Relaxed crystal structures

SrBr2·2H2O (C2/m), relaxed in r2SCAN+rVV10:
{"group": "C2/m", "cell": {"a": 8.002, "b": 9.287, "c": 4.446, "beta": 97.88}, "sites": [["Sr", "2a", 0, 0, 0], ["O", "4g", 0, 0.2662, 0], ["H", "8j", 0.0657, 0.3296, 0.1451], ["Br", "4i", 0.2622, 0, 0.5584]]}

KIO4 (I41/a), relaxed in r2SCAN+rVV10:
{"group": "I4_1/a", "origin": 2, "cell": {"a": 5.681, "c": 12.313}, "sites": [["I", "4a", 0, 0.25, 0.125], ["K", "4b", 0, 0.25, 0.625], ["O", "16f", 0.1369, 0.0298, 0.2055]]}
